Relaxed structures from a DFT study of the Ru vacancy at the prismatic ⟨a⟩ edge dislocation in Ru (P63/mmc)

They can include metastable forms and reference structures, such as a clean host or a free molecule. Learned potentials proposed many of the starting structures, and made any amorphous part.

The defect in the dipole's cell (Ru647), relaxed in PBEsol with the first 424 atoms held:
647
Lattice="36.5623 0 0 1.2785 27.9945 0 0 0 8.4954" pbc="T T T"
Ru 30.333 1.317 0.001
Ru 33.139 1.44 0.001
Ru 16.396 1.511 0.001
Ru 13.59 1.647 0.001
Ru 35.95 1.571 0.001
Ru 2.203 1.706 0.001
Ru 5.069 1.844 0.001
Ru 10.767 1.772 0.001
Ru 7.897 1.909 0.001
Ru 26.142 3.534 0.001
Ru 20.654 3.629 0.001
Ru 23.401 3.554 0.001
Ru 28.887 3.576 0.001
Ru 17.89 3.741 0.001
Ru 31.65 3.666 0.001
Ru 34.426 3.784 0.001
Ru 0.657 3.914 0.001
Ru 15.121 3.865 0.001
Ru 12.313 3.998 0.001
Ru 3.474 4.056 0.001
Ru 9.509 4.143 0.001
Ru 6.395 4.243 0.001
Ru 22.066 5.915 0.001
Ru 24.777 5.869 0.001
Ru 27.488 5.876 0.001
Ru 30.207 5.932 0.001
Ru 19.352 6 0.001
Ru 32.933 6.026 0.001
Ru 16.627 6.112 0.001
Ru 35.669 6.143 0.001
Ru 13.882 6.231 0.001
Ru 1.887 6.271 0.001
Ru 4.671 6.44 0
Ru 8.126 6.424 0.002
Ru 11.076 6.373 0.001
Ru 23.445 8.224 0.001
Ru 26.122 8.202 0.002
Ru 28.802 8.229 0.001
Ru 20.774 8.295 0.001
Ru 31.477 8.304 0.001
Ru 18.115 8.397 0.001
Ru 34.137 8.417 0.001
Ru 15.479 8.521 0.001
Ru 36.764 8.554 0.001
Ru 2.775 8.739 0.001
Ru 12.884 8.674 0.001
Ru 5.314 8.927 0
Ru 10.343 8.872 0.001
Ru 7.816 8.973 0
Ru 30.089 10.6 0.002
Ru 19.509 10.702 0.001
Ru 32.725 10.705 0.001
Ru 16.89 10.828 0.001
Ru 35.343 10.842 0.001
Ru 1.378 11.002 0.001
Ru 14.286 10.968 0.001
Ru 11.699 11.111 0
Ru 3.963 11.15 0
Ru 9.12 11.232 0
Ru 6.54 11.268 0
Ru 33.964 13.14 0.001
Ru 15.657 13.281 0.001
Ru 36.562 13.297 0.001
Ru 2.6 13.446 0.001
Ru 13.059 13.422 0.001
Ru 10.453 13.534 0
Ru 5.211 13.555 0
Ru 7.834 13.588 0
Ru 35.2 15.591 0.001
Ru 1.245 15.732 0.001
Ru 14.404 15.726 0.001
Ru 3.868 15.844 0.001
Ru 11.784 15.834 0.001
Ru 6.508 15.903 0
Ru 9.151 15.898 0
Ru 36.43 18.025 0.001
Ru 2.503 18.141 0.001
Ru 13.133 18.141 0.001
Ru 5.159 18.216 0.001
Ru 7.822 18.243 0
Ru 10.483 18.217 0.001
Ru 1.092 20.422 0.001
Ru 3.776 20.514 0.001
Ru 11.845 20.524 0.001
Ru 6.469 20.566 0.001
Ru 9.158 20.57 0.001
Ru 36.162 22.677 0.001
Ru 2.343 22.786 0.001
Ru 13.249 22.813 0.001
Ru 5.077 22.868 0.001
Ru 7.804 22.904 0.001
Ru 10.526 22.884 0.001
Ru 34.643 24.894 0.001
Ru 37.432 25.022 0.001
Ru 3.651 25.136 0.001
Ru 14.694 25.067 0.001
Ru 6.417 25.216 0.001
Ru 9.171 25.229 0.001
Ru 11.925 25.176 0.001
Ru 33.114 27.098 0.001
Ru 35.924 27.229 0.001
Ru 16.175 27.292 0.001
Ru 2.173 27.36 0.001
Ru 13.38 27.418 0.001
Ru 4.981 27.483 0.001
Ru 10.567 27.534 0.001
Ru 7.786 27.562 0.001
Ru 31.766 0.639 2.125
Ru 14.957 0.839 2.125
Ru 34.579 0.771 2.125
Ru 0.827 0.902 2.125
Ru 3.659 1.037 2.125
Ru 12.157 0.965 2.125
Ru 6.496 1.134 2.125
Ru 9.307 1.102 2.125
Ru 22.014 2.82 2.125
Ru 24.768 2.768 2.125
Ru 27.522 2.782 2.125
Ru 19.245 2.928 2.125
Ru 30.288 2.863 2.125
Ru 16.472 3.05 2.125
Ru 33.07 2.978 2.125
Ru 35.86 3.106 2.125
Ru 2.108 3.243 2.125
Ru 13.678 3.187 2.125
Ru 10.872 3.315 2.124
Ru 4.968 3.399 2.125
Ru 7.934 3.515 2.124
Ru 23.413 5.112 2.125
Ru 26.134 5.093 2.125
Ru 28.861 5.13 2.125
Ru 20.689 5.183 2.125
Ru 31.595 5.213 2.125
Ru 17.957 5.288 2.125
Ru 34.339 5.323 2.125
Ru 0.541 5.446 2.125
Ru 15.217 5.404 2.125
Ru 12.43 5.527 2.125
Ru 3.346 5.568 2.125
Ru 6.318 5.638 2.125
Ru 9.603 5.611 2.124
Ru 24.779 7.427 2.125
Ru 27.469 7.432 2.125
Ru 22.092 7.472 2.125
Ru 30.161 7.484 2.125
Ru 19.414 7.556 2.125
Ru 32.845 7.577 2.125
Ru 16.748 7.666 2.125
Ru 35.508 7.695 2.125
Ru 1.57 7.84 2.125
Ru 14.112 7.795 2.125
Ru 4.108 8.04 2.125
Ru 6.596 8.019 2.122
Ru 11.534 7.96 2.124
Ru 9.025 8.075 2.125
Ru 28.778 9.782 2.125
Ru 20.803 9.855 2.125
Ru 31.433 9.858 2.125
Ru 18.169 9.961 2.125
Ru 34.069 9.974 2.125
Ru 15.552 10.085 2.125
Ru 36.681 10.11 2.125
Ru 12.957 10.219 2.124
Ru 2.706 10.267 2.124
Ru 5.28 10.43 2.124
Ru 10.38 10.374 2.124
Ru 7.823 10.495 2.124
Ru 32.691 12.267 2.125
Ru 16.926 12.399 2.125
Ru 35.298 12.409 2.125
Ru 14.328 12.541 2.125
Ru 1.331 12.571 2.125
Ru 3.927 12.704 2.124
Ru 11.735 12.678 2.124
Ru 6.529 12.803 2.124
Ru 9.135 12.777 2.124
Ru 36.534 14.86 2.125
Ru 2.579 14.997 2.124
Ru 13.073 14.981 2.124
Ru 5.198 15.096 2.124
Ru 7.83 15.126 2.124
Ru 10.457 15.081 2.124
Ru 1.212 17.295 2.125
Ru 14.427 17.294 2.125
Ru 3.847 17.399 2.124
Ru 11.796 17.395 2.124
Ru 6.497 17.454 2.124
Ru 9.149 17.451 2.124
Ru 36.362 19.583 2.125
Ru 2.46 19.695 2.125
Ru 13.163 19.7 2.124
Ru 5.136 19.769 2.124
Ru 7.815 19.795 2.124
Ru 10.493 19.772 2.124
Ru 1.005 21.973 2.125
Ru 3.73 22.066 2.125
Ru 6.45 22.121 2.124
Ru 9.16 22.127 2.124
Ru 11.872 22.081 2.124
Ru 36.076 24.216 2.125
Ru 2.289 24.333 2.125
Ru 5.052 24.422 2.124
Ru 10.537 24.442 2.125
Ru 13.284 24.367 2.125
Ru 7.796 24.463 2.124
Ru 34.553 26.429 2.125
Ru 14.748 26.611 2.125
Ru 37.363 26.559 2.125
Ru 3.606 26.682 2.125
Ru 11.949 26.733 2.125
Ru 6.4 26.777 2.125
Ru 9.174 26.795 2.124
Ru 30.333 1.317 4.249
Ru 33.139 1.44 4.249
Ru 16.396 1.511 4.249
Ru 13.59 1.647 4.249
Ru 35.95 1.571 4.249
Ru 2.203 1.706 4.249
Ru 5.069 1.844 4.248
Ru 10.767 1.772 4.249
Ru 7.897 1.909 4.248
Ru 26.142 3.534 4.249
Ru 20.654 3.629 4.249
Ru 23.401 3.554 4.249
Ru 28.887 3.576 4.249
Ru 17.89 3.741 4.249
Ru 31.65 3.666 4.249
Ru 34.426 3.784 4.249
Ru 0.657 3.914 4.249
Ru 15.121 3.864 4.249
Ru 12.313 3.998 4.249
Ru 3.474 4.056 4.248
Ru 9.509 4.143 4.249
Ru 6.395 4.243 4.249
Ru 22.066 5.915 4.249
Ru 24.777 5.869 4.249
Ru 27.488 5.876 4.249
Ru 30.207 5.932 4.249
Ru 19.352 6 4.249
Ru 32.933 6.026 4.249
Ru 16.627 6.112 4.249
Ru 35.669 6.143 4.249
Ru 13.882 6.231 4.248
Ru 1.887 6.271 4.248
Ru 4.671 6.439 4.248
Ru 8.126 6.424 4.25
Ru 11.076 6.373 4.249
Ru 23.445 8.224 4.249
Ru 26.122 8.202 4.249
Ru 28.802 8.229 4.249
Ru 20.774 8.295 4.249
Ru 31.477 8.304 4.249
Ru 18.115 8.397 4.249
Ru 34.137 8.417 4.249
Ru 15.479 8.521 4.249
Ru 36.764 8.554 4.249
Ru 2.775 8.739 4.248
Ru 12.884 8.674 4.248
Ru 5.314 8.927 4.248
Ru 10.343 8.872 4.249
Ru 7.816 8.973 4.247
Ru 30.089 10.6 4.249
Ru 19.509 10.702 4.249
Ru 32.725 10.705 4.249
Ru 16.89 10.828 4.249
Ru 35.343 10.842 4.249
Ru 1.378 11.002 4.248
Ru 14.286 10.968 4.249
Ru 11.699 11.111 4.248
Ru 3.963 11.15 4.248
Ru 9.12 11.232 4.248
Ru 6.54 11.268 4.248
Ru 33.964 13.14 4.249
Ru 15.657 13.281 4.249
Ru 36.562 13.297 4.249
Ru 2.6 13.446 4.248
Ru 13.059 13.422 4.248
Ru 10.453 13.534 4.248
Ru 5.211 13.555 4.248
Ru 7.834 13.588 4.248
Ru 35.2 15.591 4.249
Ru 1.245 15.732 4.248
Ru 14.404 15.726 4.248
Ru 3.868 15.844 4.248
Ru 11.784 15.834 4.248
Ru 6.508 15.903 4.248
Ru 9.151 15.898 4.248
Ru 36.43 18.025 4.249
Ru 2.503 18.141 4.248
Ru 13.133 18.141 4.248
Ru 5.159 18.216 4.248
Ru 7.822 18.243 4.248
Ru 10.483 18.217 4.248
Ru 1.092 20.422 4.249
Ru 3.776 20.514 4.248
Ru 11.845 20.524 4.248
Ru 6.469 20.566 4.248
Ru 9.158 20.57 4.248
Ru 36.162 22.677 4.249
Ru 2.343 22.786 4.249
Ru 13.249 22.813 4.248
Ru 5.077 22.868 4.248
Ru 7.804 22.904 4.248
Ru 10.526 22.884 4.248
Ru 34.643 24.894 4.249
Ru 37.432 25.022 4.249
Ru 3.651 25.136 4.249
Ru 14.694 25.067 4.249
Ru 6.417 25.216 4.248
Ru 9.171 25.229 4.248
Ru 11.925 25.176 4.248
Ru 33.114 27.098 4.249
Ru 35.924 27.229 4.249
Ru 16.175 27.292 4.249
Ru 2.173 27.36 4.249
Ru 13.38 27.418 4.249
Ru 4.981 27.483 4.249
Ru 10.567 27.534 4.248
Ru 7.786 27.562 4.248
Ru 31.766 0.639 6.373
Ru 14.957 0.839 6.372
Ru 34.579 0.771 6.373
Ru 0.827 0.902 6.372
Ru 3.659 1.037 6.372
Ru 12.157 0.965 6.373
Ru 6.496 1.134 6.372
Ru 9.307 1.102 6.372
Ru 22.014 2.82 6.373
Ru 24.768 2.768 6.373
Ru 27.522 2.782 6.373
Ru 19.245 2.928 6.373
Ru 30.288 2.863 6.373
Ru 16.472 3.05 6.373
Ru 33.07 2.978 6.373
Ru 35.86 3.106 6.372
Ru 2.108 3.243 6.372
Ru 13.678 3.187 6.373
Ru 10.872 3.315 6.372
Ru 4.968 3.399 6.372
Ru 7.934 3.515 6.372
Ru 23.413 5.112 6.373
Ru 26.134 5.093 6.373
Ru 28.861 5.13 6.373
Ru 20.689 5.183 6.373
Ru 31.595 5.213 6.373
Ru 17.957 5.288 6.373
Ru 34.339 5.323 6.372
Ru 0.541 5.446 6.372
Ru 15.217 5.404 6.373
Ru 12.43 5.527 6.373
Ru 3.346 5.568 6.373
Ru 6.318 5.638 6.373
Ru 9.602 5.611 6.372
Ru 24.779 7.427 6.373
Ru 27.469 7.432 6.373
Ru 22.092 7.472 6.373
Ru 30.161 7.484 6.373
Ru 19.414 7.556 6.373
Ru 32.845 7.577 6.372
Ru 16.748 7.666 6.373
Ru 35.508 7.695 6.373
Ru 1.57 7.84 6.373
Ru 14.112 7.795 6.372
Ru 4.108 8.04 6.372
Ru 6.596 8.019 6.37
Ru 11.534 7.96 6.372
Ru 9.025 8.075 6.372
Ru 28.778 9.782 6.373
Ru 20.803 9.855 6.373
Ru 31.433 9.858 6.373
Ru 18.169 9.961 6.373
Ru 34.069 9.974 6.373
Ru 15.552 10.085 6.372
Ru 36.681 10.11 6.372
Ru 12.957 10.219 6.372
Ru 2.706 10.267 6.372
Ru 5.28 10.43 6.371
Ru 10.38 10.374 6.372
Ru 7.823 10.495 6.371
Ru 32.691 12.267 6.373
Ru 16.926 12.399 6.372
Ru 35.298 12.409 6.372
Ru 14.328 12.541 6.372
Ru 1.331 12.571 6.372
Ru 3.927 12.704 6.372
Ru 11.735 12.678 6.372
Ru 6.529 12.803 6.371
Ru 9.135 12.777 6.371
Ru 36.534 14.86 6.372
Ru 2.579 14.997 6.372
Ru 13.073 14.981 6.372
Ru 5.198 15.096 6.371
Ru 7.83 15.126 6.372
Ru 10.457 15.081 6.371
Ru 1.212 17.295 6.372
Ru 14.427 17.294 6.372
Ru 3.847 17.399 6.372
Ru 11.796 17.395 6.372
Ru 6.497 17.454 6.372
Ru 9.149 17.451 6.372
Ru 36.362 19.583 6.372
Ru 2.46 19.695 6.372
Ru 13.163 19.7 6.372
Ru 5.136 19.769 6.372
Ru 7.815 19.795 6.372
Ru 10.493 19.772 6.372
Ru 1.005 21.973 6.372
Ru 3.73 22.066 6.372
Ru 6.45 22.121 6.372
Ru 9.16 22.127 6.372
Ru 11.872 22.081 6.372
Ru 36.076 24.216 6.373
Ru 2.289 24.333 6.372
Ru 5.052 24.422 6.372
Ru 10.537 24.442 6.372
Ru 13.284 24.367 6.372
Ru 7.796 24.463 6.372
Ru 34.553 26.429 6.373
Ru 14.748 26.611 6.372
Ru 37.363 26.559 6.372
Ru 3.606 26.682 6.372
Ru 11.949 26.733 6.372
Ru 6.4 26.777 6.372
Ru 9.174 26.795 6.372
Ru 24.768 1.199 0.002
Ru 27.541 1.223 0.001
Ru 21.996 1.255 0.001
Ru 19.201 1.375 0.001
Ru 24.788 10.543 0.001
Ru 27.441 10.544 0.001
Ru 22.142 10.599 0.001
Ru 23.475 12.903 0.001
Ru 26.108 12.865 0.001
Ru 28.737 12.906 0.001
Ru 20.862 13.007 0.002
Ru 31.354 13.012 0.001
Ru 18.256 13.145 0.001
Ru 24.794 15.184 0.001
Ru 27.389 15.219 0.001
Ru 22.206 15.331 0.002
Ru 29.994 15.312 0.001
Ru 32.592 15.447 0.001
Ru 19.61 15.455 0.001
Ru 17.012 15.6 0.001
Ru 26.059 17.496 0.001
Ru 23.558 17.576 0.002
Ru 28.608 17.603 0.001
Ru 20.99 17.765 0.002
Ru 31.191 17.753 0.001
Ru 18.395 17.908 0.001
Ru 33.795 17.895 0.001
Ru 15.775 18.036 0.001
Ru 22.543 20.016 0.002
Ru 27.053 19.961 0
Ru 29.67 20.013 0.002
Ru 19.903 20.203 0.001
Ru 32.311 20.175 0.001
Ru 17.212 20.329 0.001
Ru 34.974 20.304 0.001
Ru 14.532 20.439 0.001
Ru 24.464 22.215 0.002
Ru 27.66 22.313 0.002
Ru 21.554 22.441 0.002
Ru 30.602 22.431 0.001
Ru 18.748 22.58 0.001
Ru 33.398 22.552 0.001
Ru 15.994 22.705 0.001
Ru 26.056 24.463 0.002
Ru 23.16 24.605 0.002
Ru 28.99 24.613 0.001
Ru 20.282 24.793 0.001
Ru 31.84 24.761 0.002
Ru 17.485 24.939 0.001
Ru 24.65 26.881 0.001
Ru 27.448 26.861 0.002
Ru 21.813 26.997 0.001
Ru 30.288 26.966 0.001
Ru 18.995 27.148 0.001
Ru 26.156 0.436 2.126
Ru 23.377 0.454 2.126
Ru 28.963 0.521 2.124
Ru 20.572 0.563 2.123
Ru 17.771 0.698 2.124
Ru 23.453 9.777 2.125
Ru 26.116 9.754 2.125
Ru 24.785 12.093 2.125
Ru 27.431 12.095 2.125
Ru 22.15 12.156 2.125
Ru 30.068 12.16 2.125
Ru 19.531 12.269 2.125
Ru 23.478 14.447 2.13
Ru 26.099 14.402 2.129
Ru 28.717 14.453 2.124
Ru 20.877 14.568 2.124
Ru 31.327 14.566 2.125
Ru 18.279 14.714 2.125
Ru 33.928 14.712 2.124
Ru 15.681 14.853 2.124
Ru 24.8 16.726 2.129
Ru 27.375 16.741 2.121
Ru 22.23 16.879 2.126
Ru 29.946 16.869 2.122
Ru 19.65 17.026 2.125
Ru 32.537 17.014 2.124
Ru 17.05 17.171 2.125
Ru 35.145 17.162 2.124
Ru 26.045 19.018 2.129
Ru 23.629 19.104 2.127
Ru 28.56 19.096 2.121
Ru 21.074 19.311 2.122
Ru 31.103 19.291 2.112
Ru 18.482 19.478 2.118
Ru 33.708 19.453 2.121
Ru 15.833 19.6 2.123
Ru 22.901 21.586 2.103
Ru 29.271 21.578 2.129
Ru 32.054 21.735 2.126
Ru 20.089 21.76 2.126
Ru 17.326 21.881 2.124
Ru 34.83 21.855 2.124
Ru 14.593 21.996 2.124
Ru 24.492 23.792 2.112
Ru 27.602 23.776 2.124
Ru 21.664 23.978 2.119
Ru 30.469 23.954 2.122
Ru 18.837 24.124 2.126
Ru 33.289 24.087 2.126
Ru 16.057 24.254 2.124
Ru 26.048 26.078 2.125
Ru 23.208 26.192 2.117
Ru 28.887 26.166 2.124
Ru 20.367 26.333 2.123
Ru 31.742 26.296 2.125
Ru 17.553 26.48 2.125
Ru 25.984 21.583 2.266
Ru 24.768 1.202 4.249
Ru 27.542 1.223 4.249
Ru 21.993 1.257 4.249
Ru 19.201 1.377 4.249
Ru 24.788 10.543 4.249
Ru 27.442 10.544 4.249
Ru 22.141 10.597 4.249
Ru 23.476 12.903 4.249
Ru 26.108 12.866 4.249
Ru 28.738 12.906 4.249
Ru 20.862 13.009 4.249
Ru 31.355 13.011 4.249
Ru 18.256 13.143 4.249
Ru 24.797 15.198 4.249
Ru 27.402 15.204 4.249
Ru 22.197 15.315 4.249
Ru 30.001 15.307 4.249
Ru 32.597 15.442 4.249
Ru 19.608 15.45 4.249
Ru 17.011 15.598 4.249
Ru 26.091 17.497 4.248
Ru 23.549 17.608 4.25
Ru 28.631 17.596 4.249
Ru 20.98 17.77 4.249
Ru 31.206 17.755 4.249
Ru 18.39 17.914 4.249
Ru 33.802 17.896 4.249
Ru 15.771 18.036 4.249
Ru 24.899 19.938 4.248
Ru 22.404 20.023 4.25
Ru 27.3 19.953 4.248
Ru 29.787 19.983 4.249
Ru 19.84 20.2 4.249
Ru 32.341 20.166 4.249
Ru 17.201 20.327 4.249
Ru 34.979 20.303 4.249
Ru 14.53 20.439 4.249
Ru 24.344 22.383 4.25
Ru 27.713 22.373 4.25
Ru 30.599 22.438 4.249
Ru 21.548 22.458 4.248
Ru 18.736 22.586 4.249
Ru 33.404 22.553 4.249
Ru 15.991 22.706 4.249
Ru 26.031 24.465 4.25
Ru 29.003 24.628 4.25
Ru 23.11 24.664 4.25
Ru 20.283 24.796 4.249
Ru 31.839 24.76 4.249
Ru 17.479 24.942 4.249
Ru 24.644 26.882 4.249
Ru 27.45 26.864 4.249
Ru 21.803 27.014 4.249
Ru 30.292 26.972 4.249
Ru 18.995 27.15 4.249
Ru 25.979 21.582 6.23
Ru 26.155 0.436 6.373
Ru 23.377 0.454 6.373
Ru 28.962 0.521 6.374
Ru 20.572 0.563 6.376
Ru 17.771 0.698 6.373
Ru 23.453 9.777 6.373
Ru 26.116 9.753 6.373
Ru 24.786 12.093 6.373
Ru 27.431 12.095 6.373
Ru 22.149 12.156 6.373
Ru 30.068 12.16 6.373
Ru 19.531 12.269 6.373
Ru 23.477 14.447 6.367
Ru 26.099 14.401 6.37
Ru 28.717 14.452 6.374
Ru 20.877 14.568 6.374
Ru 31.327 14.566 6.373
Ru 18.279 14.714 6.373
Ru 33.928 14.712 6.374
Ru 15.681 14.854 6.373
Ru 24.8 16.726 6.368
Ru 27.375 16.741 6.376
Ru 22.23 16.879 6.373
Ru 29.946 16.87 6.376
Ru 19.65 17.026 6.373
Ru 32.537 17.013 6.374
Ru 17.05 17.171 6.372
Ru 35.145 17.162 6.374
Ru 26.045 19.015 6.366
Ru 23.628 19.106 6.372
Ru 28.56 19.097 6.376
Ru 21.074 19.311 6.377
Ru 31.103 19.292 6.385
Ru 18.482 19.478 6.38
Ru 33.707 19.453 6.377
Ru 15.833 19.6 6.374
Ru 22.9 21.587 6.395
Ru 29.273 21.577 6.372
Ru 32.054 21.735 6.373
Ru 20.09 21.76 6.372
Ru 17.326 21.881 6.374
Ru 34.831 21.855 6.374
Ru 14.592 21.996 6.373
Ru 24.491 23.793 6.386
Ru 27.601 23.775 6.376
Ru 21.664 23.978 6.378
Ru 30.469 23.954 6.377
Ru 18.836 24.124 6.372
Ru 33.289 24.087 6.373
Ru 16.058 24.254 6.373
Ru 26.048 26.078 6.374
Ru 23.207 26.192 6.38
Ru 28.886 26.166 6.374
Ru 20.367 26.333 6.374
Ru 31.742 26.296 6.373
Ru 17.554 26.48 6.372
